Relaxed structures from a DFT study of S on Ir's site at the intrinsic stacking fault on (111) in Ir (Fm-3m)

They can include metastable forms and reference structures, such as a clean host or a free molecule. Learned potentials proposed many of the starting structures, and made any amorphous part.

A guest at one site (Ir131S), relaxed in r2SCAN:
132
Lattice="8.1569 -4.7094 0 0 9.4187 0 0 0 24.4309" pbc="T T T"
Ir 5.438 -3.14 2.213
Ir 1.36 -0.784 2.206
Ir 4.078 -0.784 2.206
Ir 6.802 -0.788 2.221
Ir 0 1.569 2.207
Ir 2.719 1.571 2.214
Ir 5.438 1.569 2.207
Ir 1.36 3.925 2.208
Ir 4.078 3.925 2.208
Ir 6.794 3.921 2.221
Ir 0.001 6.279 2.213
Ir 2.719 6.282 2.221
Ir 6.8 -3.922 4.431
Ir 5.435 -1.569 4.431
Ir 8.153 -1.567 4.422
Ir 1.361 0.787 4.428
Ir 4.078 0.787 4.428
Ir 6.796 0.787 4.431
Ir 2.719 3.139 4.431
Ir 5.442 3.142 4.422
Ir 1.358 5.492 4.434
Ir 4.08 5.492 4.434
Ir 0.004 7.85 4.431
Ir 2.719 7.839 4.419
Ir 2.719 -0.001 6.605
Ir 1.358 2.363 6.646
Ir 4.08 2.363 6.646
Ir 6.795 -2.353 6.651
Ir 0.013 0.02 6.656
Ir 5.426 0.02 6.656
Ir 8.155 -0.002 6.654
Ir 6.8 2.357 6.651
Ir 2.719 4.685 6.667
Ir 5.44 4.707 6.654
Ir 1.36 7.062 6.658
Ir 4.078 7.062 6.658
Ir 8.136 -3.117 8.849
Ir 5.459 1.592 8.849
Ir 4.084 -0.791 8.856
Ir 6.786 -0.808 8.866
Ir 1.358 3.92 8.866
Ir 4.081 3.92 8.866
Ir 6.81 3.901 8.866
Ir 0.003 6.265 8.871
Ir 2.719 6.253 8.876
Ir 5.435 6.265 8.871
Ir 1.354 8.627 8.856
S 2.719 1.091 9.287
Ir 5.445 -1.588 11.096
Ir 1.32 0.77 11.104
Ir 4.119 0.77 11.104
Ir 6.799 0.78 11.088
Ir 0.016 3.135 11.069
Ir 5.422 3.135 11.069
Ir 8.15 3.121 11.096
Ir 2.719 3.183 11.097
Ir 1.354 5.488 11.091
Ir 4.084 5.488 11.091
Ir 6.796 5.489 11.088
Ir 2.719 7.827 11.111
Ir 8.151 -3.134 13.34
Ir 4.08 -0.791 13.346
Ir 6.796 -0.787 13.338
Ir 2.719 1.575 13.342
Ir 5.444 1.575 13.34
Ir 1.357 3.923 13.345
Ir 4.082 3.923 13.345
Ir 6.799 3.922 13.338
Ir 0 6.276 13.338
Ir 2.719 6.272 13.348
Ir 5.439 6.276 13.338
Ir 1.359 8.628 13.346
Ir 1.361 0.787 15.55
Ir 4.077 0.787 15.55
Ir 6.799 -3.922 15.551
Ir 2.719 -1.569 15.559
Ir 5.437 -1.569 15.553
Ir 6.796 0.788 15.551
Ir 0.001 3.143 15.558
Ir 2.719 3.141 15.552
Ir 5.438 3.143 15.558
Ir 1.358 5.493 15.554
Ir 4.081 5.493 15.554
Ir 0.002 7.85 15.553
Ir 4.079 -2.353 17.766
Ir 6.798 -2.353 17.765
Ir 0 0.001 17.765
Ir 2.719 0.002 17.766
Ir 5.439 0.001 17.765
Ir 1.36 2.355 17.767
Ir 4.078 2.355 17.767
Ir 6.797 2.356 17.765
Ir -0.001 4.711 17.766
Ir 2.719 4.711 17.767
Ir 5.439 4.711 17.766
Ir 1.359 7.066 17.766
Ir 5.438 -3.139 19.986
Ir 1.36 -0.784 19.988
Ir 4.078 -0.784 19.988
Ir 6.798 -0.784 19.99
Ir 0 1.571 19.988
Ir 2.719 1.57 19.99
Ir 5.438 1.571 19.988
Ir 1.359 3.925 19.988
Ir 4.079 3.925 19.988
Ir 6.798 3.925 19.99
Ir 0 6.28 19.986
Ir 2.719 6.279 19.99
Ir 6.797 -3.924 22.207
Ir 2.719 -1.569 22.206
Ir 5.438 -1.569 22.207
Ir 1.36 0.786 22.204
Ir 4.078 0.786 22.204
Ir 6.798 0.786 22.207
Ir 0 3.14 22.207
Ir 2.719 3.14 22.204
Ir 5.438 3.14 22.207
Ir 1.359 5.494 22.207
Ir 4.079 5.494 22.207
Ir 0.001 7.85 22.207
Ir 4.078 -2.355 24.424
Ir 6.796 -2.353 24.424
Ir 0 0.001 24.426
Ir 2.719 0.001 24.422
Ir 5.438 0.001 24.426
Ir 8.156 0.001 24.425
Ir 1.36 2.355 24.424
Ir 4.078 2.355 24.424
Ir 6.799 2.356 24.424
Ir 2.719 4.711 24.425
Ir 5.439 4.71 24.425
Ir 1.36 7.064 24.424

A guest at one site (Ir131S), relaxed in r2SCAN:
132
Lattice="8.1569 -4.7094 0 0 9.4187 0 0 0 24.4309" pbc="T T T"
Ir 4.082 -2.355 0.001
Ir 4.075 2.355 0.001
Ir 0 4.715 0.002
Ir 5.433 -3.132 2.203
Ir 1.359 -0.779 2.209
Ir 4.077 -0.778 2.212
Ir 6.795 -0.783 2.216
Ir 0 1.573 2.212
Ir 2.724 1.577 2.203
Ir 5.442 1.574 2.213
Ir 1.362 3.926 2.216
Ir 4.08 3.932 2.212
Ir 6.798 3.93 2.209
Ir 0 6.272 2.199
Ir 2.715 6.284 2.213
Ir 6.798 -3.911 4.422
Ir 5.437 -1.568 4.433
Ir 2.707 -1.545 4.431
Ir 1.359 0.798 4.422
Ir 4.08 0.792 4.43
Ir 6.798 0.789 4.435
Ir 0 3.12 4.445
Ir 2.72 3.141 4.433
Ir 5.45 3.164 4.431
Ir 1.359 5.498 4.435
Ir 4.077 5.502 4.43
Ir 0 7.856 4.38
Ir 2.745 0.028 6.635
Ir 6.786 2.351 6.647
Ir 5.412 4.737 6.635
Ir 1.371 7.061 6.647
Ir 6.794 -2.346 6.651
Ir 5.439 -0.006 6.659
Ir 4.092 2.34 6.655
Ir 1.363 2.363 6.651
Ir 0 4.691 6.658
Ir 2.718 4.703 6.659
Ir 4.065 7.049 6.655
S 0 8.933 7.022
Ir 5.452 -3.132 8.852
Ir 1.377 -0.775 8.895
Ir 4.077 -0.784 8.875
Ir 6.796 -0.782 8.875
Ir 0 1.614 8.885
Ir 2.705 1.577 8.852
Ir 5.428 1.563 8.887
Ir 1.361 3.927 8.875
Ir 4.08 3.925 8.875
Ir 6.78 3.934 8.895
Ir 0 6.259 8.892
Ir 2.729 6.272 8.887
Ir 2.735 -1.579 11.115
Ir 5.438 -1.572 11.087
Ir 1.364 0.78 11.09
Ir 4.077 0.781 11.087
Ir 6.795 0.785 11.094
Ir 0 3.14 11.106
Ir 2.719 3.138 11.087
Ir 5.422 3.13 11.115
Ir 1.362 5.495 11.094
Ir 4.08 5.491 11.087
Ir 6.793 5.489 11.09
Ir 0 7.847 11.111
Ir 4.079 -0.787 13.341
Ir 6.799 -0.791 13.336
Ir 0 1.566 13.333
Ir 2.72 1.567 13.337
Ir 5.437 1.564 13.346
Ir 1.358 3.918 13.336
Ir 4.078 3.923 13.341
Ir 6.796 3.919 13.338
Ir 0 6.277 13.339
Ir 2.72 6.273 13.346
Ir 5.437 6.276 13.337
Ir 1.361 8.629 13.338
Ir 5.439 -1.572 15.548
Ir 2.718 3.137 15.548
Ir 1.359 0.782 15.55
Ir 4.078 0.782 15.551
Ir 6.798 0.783 15.552
Ir 0 3.139 15.552
Ir 5.436 3.137 15.553
Ir 1.359 5.492 15.552
Ir 4.079 5.491 15.551
Ir 6.798 5.492 15.55
Ir 0 7.848 15.553
Ir 2.72 7.847 15.553
Ir 6.797 -2.357 17.764
Ir 0 0 17.764
Ir 2.718 -0.001 17.765
Ir 5.438 -0.002 17.762
Ir 1.359 2.353 17.764
Ir 4.078 2.353 17.767
Ir 6.797 2.354 17.764
Ir 0 4.706 17.767
Ir 2.719 4.708 17.762
Ir 5.438 4.708 17.765
Ir 1.36 7.063 17.764
Ir 4.079 7.063 17.767
Ir 5.438 -3.14 19.987
Ir 1.359 -0.785 19.984
Ir 4.079 -0.785 19.988
Ir 6.797 -0.785 19.988
Ir 0 1.569 19.985
Ir 2.719 1.57 19.987
Ir 5.438 1.569 19.988
Ir 1.36 3.925 19.988
Ir 4.077 3.925 19.988
Ir 6.798 3.925 19.984
Ir 0 6.279 19.986
Ir 2.719 6.279 19.988
Ir 6.798 -3.923 22.204
Ir 2.719 -1.568 22.206
Ir 5.437 -1.568 22.206
Ir 1.359 0.786 22.204
Ir 4.08 0.788 22.205
Ir 6.798 0.785 22.205
Ir 0 3.141 22.206
Ir 2.72 3.142 22.206
Ir 5.438 3.141 22.206
Ir 1.359 5.494 22.205
Ir 4.077 5.497 22.205
Ir 0 7.851 22.203
Ir 6.799 -2.352 24.42
Ir 0 0.003 24.425
Ir 2.718 0.002 24.419
Ir 5.438 0.003 24.424
Ir 1.358 2.357 24.42
Ir 6.798 2.358 24.418
Ir 2.719 4.712 24.424
Ir 5.439 4.711 24.419
Ir 1.359 7.068 24.418

A guest at one site (Ir131S), relaxed in r2SCAN:
132
Lattice="8.1569 -4.7094 0 0 9.4187 0 0 0 24.4309" pbc="T T T"
Ir 5.436 0.014 0.019
Ir 2.73 4.701 0.019
S 2.289 1.322 1.868
Ir 8.146 -3.131 2.232
Ir 4.113 -0.792 2.242
Ir 6.789 -0.804 2.224
Ir 5.446 1.571 2.227
Ir 8.15 1.567 2.219
Ir 4.083 3.932 2.227
Ir 6.779 3.914 2.218
Ir 1.37 3.959 2.242
Ir 2.697 6.282 2.224
Ir 5.432 6.275 2.219
Ir 1.361 8.621 2.232
Ir 6.799 -3.922 4.439
Ir 5.444 -1.568 4.445
Ir 2.735 -1.546 4.442
Ir 6.8 0.786 4.441
Ir 0.028 3.142 4.442
Ir 5.419 3.129 4.427
Ir 1.364 5.499 4.445
Ir 4.08 5.497 4.441
Ir 0.003 7.85 4.439
Ir 1.367 0.789 4.492
Ir 4.092 0.791 4.452
Ir 2.731 3.148 4.452
Ir 6.804 -2.356 6.665
Ir 4.084 -2.349 6.665
Ir 2.724 0.003 6.669
Ir 5.446 0 6.677
Ir 1.364 2.358 6.669
Ir 4.082 2.357 6.666
Ir 6.8 2.354 6.661
Ir 0.007 4.712 6.665
Ir 2.723 4.717 6.677
Ir 5.438 4.713 6.661
Ir 8.151 4.706 6.679
Ir 1.361 7.071 6.665
Ir 5.44 -3.138 8.88
Ir 1.363 -0.782 8.887
Ir 4.08 -0.783 8.885
Ir 6.797 -0.781 8.871
Ir 0.004 1.572 8.887
Ir 2.722 1.572 8.879
Ir 5.44 1.573 8.885
Ir 1.362 3.925 8.885
Ir 4.081 3.925 8.885
Ir 6.801 3.927 8.871
Ir 0.002 6.281 8.88
Ir 2.721 6.277 8.871
Ir 6.799 -3.924 11.093
Ir 2.721 -1.568 11.092
Ir 5.442 -1.57 11.092
Ir 1.362 0.787 11.094
Ir 4.079 0.786 11.093
Ir 6.8 0.786 11.092
Ir 0.002 3.141 11.092
Ir 2.72 3.14 11.093
Ir 5.44 3.141 11.092
Ir 1.361 5.498 11.092
Ir 4.08 5.497 11.092
Ir 0.001 7.85 11.093
Ir 5.438 -3.139 13.336
Ir 1.359 -0.784 13.339
Ir 4.08 -0.784 13.338
Ir 6.797 -0.784 13.337
Ir 0 1.57 13.339
Ir 2.719 1.57 13.334
Ir 5.438 1.57 13.338
Ir 1.36 3.926 13.338
Ir 4.078 3.925 13.338
Ir 6.798 3.925 13.338
Ir 0 6.279 13.336
Ir 2.719 6.279 13.337
Ir 5.437 -1.569 15.549
Ir 8.156 -1.57 15.55
Ir 1.36 0.786 15.546
Ir 4.078 0.786 15.549
Ir 2.719 3.139 15.549
Ir 1.359 5.494 15.549
Ir 2.718 7.849 15.55
Ir 6.797 -3.925 15.551
Ir 6.797 0.785 15.551
Ir 5.439 3.14 15.55
Ir 8.156 3.14 15.551
Ir 4.078 5.495 15.551
Ir 6.796 -2.355 17.763
Ir 2.716 0 17.763
Ir 5.437 -0.001 17.766
Ir 8.155 -0.002 17.76
Ir 1.358 2.353 17.763
Ir 4.076 2.354 17.763
Ir 6.797 2.355 17.763
Ir 2.717 4.71 17.766
Ir 5.438 4.709 17.763
Ir 8.155 4.709 17.764
Ir 1.358 7.063 17.763
Ir 4.076 7.063 17.76
Ir 8.154 -3.141 19.983
Ir 4.077 -0.786 19.986
Ir 6.791 -0.784 19.983
Ir 2.718 1.57 19.987
Ir 5.434 1.568 19.986
Ir 8.154 1.567 19.984
Ir 1.358 3.924 19.986
Ir 4.074 3.923 19.986
Ir 6.79 3.921 19.993
Ir 2.717 6.274 19.983
Ir 5.434 6.279 19.984
Ir 1.356 8.633 19.983
Ir 6.798 -3.922 22.207
Ir 5.434 -1.568 22.21
Ir 8.143 -1.566 22.186
Ir 1.355 0.783 22.189
Ir 4.075 0.78 22.209
Ir 6.794 0.785 22.208
Ir 2.712 3.14 22.209
Ir 5.441 3.142 22.193
Ir 1.358 5.49 22.21
Ir 4.077 5.492 22.208
Ir 0.002 7.849 22.207
Ir 2.714 7.835 22.186
Ir 4.076 -2.353 24.427
Ir 6.785 -2.35 24.418
Ir 2.732 -0.012 24.41
Ir 1.356 2.372 24.41
Ir 4.116 2.377 24.418
Ir 6.799 2.354 24.428
Ir 0 4.707 24.427
Ir 5.437 4.712 24.428
Ir 8.138 4.699 24.413
Ir 1.357 7.051 24.418

A guest at one site (Ir131S), relaxed in r2SCAN:
132
Lattice="8.1569 -4.7094 0 0 9.4187 0 0 0 24.4309" pbc="T T T"
Ir 6.808 -2.321 0.018
Ir 2.726 0.001 0.002
Ir 8.135 0.003 -0.001
Ir 6.799 2.342 0.007
Ir 1.363 2.361 0.002
Ir 5.427 4.717 0.007
Ir 4.069 7.044 -0.001
Ir 1.394 7.057 0.018
Ir 5.465 -3.138 2.218
Ir 1.37 -0.778 2.227
Ir 4.08 -0.785 2.217
Ir 6.802 -0.78 2.22
Ir 0.011 1.576 2.227
Ir 2.7 1.56 2.204
Ir 5.44 1.572 2.215
Ir 1.36 3.927 2.217
Ir 4.081 3.926 2.215
Ir 0.015 6.303 2.218
Ir 2.725 6.282 2.22
Ir 6.806 3.93 2.266
Ir 6.802 -3.921 4.441
Ir 2.728 -1.571 4.448
Ir 5.444 -1.568 4.437
Ir 1.362 0.787 4.438
Ir 4.081 0.784 4.433
Ir 6.799 0.791 4.436
Ir 0.003 3.148 4.448
Ir 2.719 3.143 4.433
Ir 1.364 5.5 4.437
Ir 4.084 5.493 4.436
Ir 0.005 7.852 4.441
Ir 5.431 3.136 4.45
Ir 4.075 -2.351 6.652
Ir 6.799 -2.354 6.666
Ir 0.002 0.002 6.659
Ir 2.72 0.002 6.665
Ir 5.44 0.002 6.66
Ir 1.361 2.356 6.665
Ir 4.083 2.358 6.652
Ir 6.799 2.358 6.668
Ir 0.002 4.705 6.652
Ir 2.721 4.711 6.66
Ir 5.441 4.71 6.668
Ir 1.361 7.066 6.666
Ir 5.438 -3.137 8.873
Ir 1.361 -0.783 8.876
Ir 4.081 -0.784 8.874
Ir 6.799 -0.781 8.875
Ir 0.002 1.571 8.876
Ir 2.722 1.572 8.872
Ir 5.438 1.571 8.875
Ir 1.361 3.927 8.874
Ir 4.079 3.925 8.875
Ir 6.799 3.926 8.877
Ir 0.002 6.279 8.873
Ir 2.722 6.279 8.875
Ir 6.799 -3.924 11.089
Ir 2.719 -1.568 11.087
Ir 5.439 -1.568 11.086
Ir 1.36 0.786 11.089
Ir 4.079 0.785 11.086
Ir 6.798 0.786 11.086
Ir 0.001 3.14 11.087
Ir 2.719 3.141 11.086
Ir 5.439 3.141 11.088
Ir 1.361 5.495 11.086
Ir 4.079 5.495 11.086
Ir 0.001 7.851 11.089
Ir 5.438 -3.14 13.331
Ir 1.358 -0.784 13.333
Ir 4.078 -0.785 13.332
Ir 6.797 -0.786 13.331
Ir 0 1.569 13.333
Ir 2.718 1.57 13.331
Ir 5.437 1.569 13.331
Ir 1.358 3.925 13.332
Ir 4.077 3.925 13.331
Ir 6.797 3.925 13.329
Ir -0.001 6.28 13.331
Ir 2.718 6.28 13.331
Ir 5.436 -1.571 15.541
Ir 8.154 -1.57 15.547
Ir 1.357 0.784 15.544
Ir 4.078 0.785 15.544
Ir 6.795 0.784 15.543
Ir 2.718 3.139 15.544
Ir 5.435 3.138 15.544
Ir 8.154 3.139 15.543
Ir 1.357 5.494 15.541
Ir 4.076 5.493 15.543
Ir 6.795 5.493 15.543
Ir 2.717 7.848 15.547
Ir 8.156 -4.709 17.758
Ir 6.794 -2.356 17.757
Ir 2.715 -0.002 17.757
Ir 5.435 -0.003 17.756
Ir 8.155 -0.005 17.754
Ir 1.355 2.353 17.757
Ir 4.07 2.35 17.764
Ir 6.794 2.353 17.755
Ir 2.715 4.709 17.756
Ir 5.435 4.708 17.755
Ir 1.357 7.063 17.757
Ir 4.073 7.065 17.754
Ir 8.15 -3.139 19.984
Ir 4.075 -0.785 19.984
Ir 6.796 -0.789 19.985
Ir 2.723 1.572 19.968
Ir 5.44 1.569 19.982
Ir 8.153 1.556 19.962
Ir 1.358 3.922 19.984
Ir 4.078 3.927 19.982
Ir 6.792 3.922 19.965
Ir 2.715 6.28 19.985
Ir 5.423 6.283 19.962
Ir 1.357 8.629 19.984
Ir 6.794 -3.907 22.185
Ir 2.717 -1.556 22.226
Ir 5.437 -1.572 22.202
Ir 1.396 0.807 22.193
Ir 4.08 0.785 22.204
Ir 6.795 0.772 22.194
Ir 0.011 3.132 22.226
Ir 2.719 3.142 22.204
Ir 5.418 3.129 22.188
Ir 1.357 5.495 22.202
Ir 4.066 5.499 22.194
Ir 0.013 7.838 22.185
S 7.727 4.462 24.073
Ir 5.43 -0.003 24.425
Ir 4.06 2.345 24.425
Ir 2.712 4.705 24.425
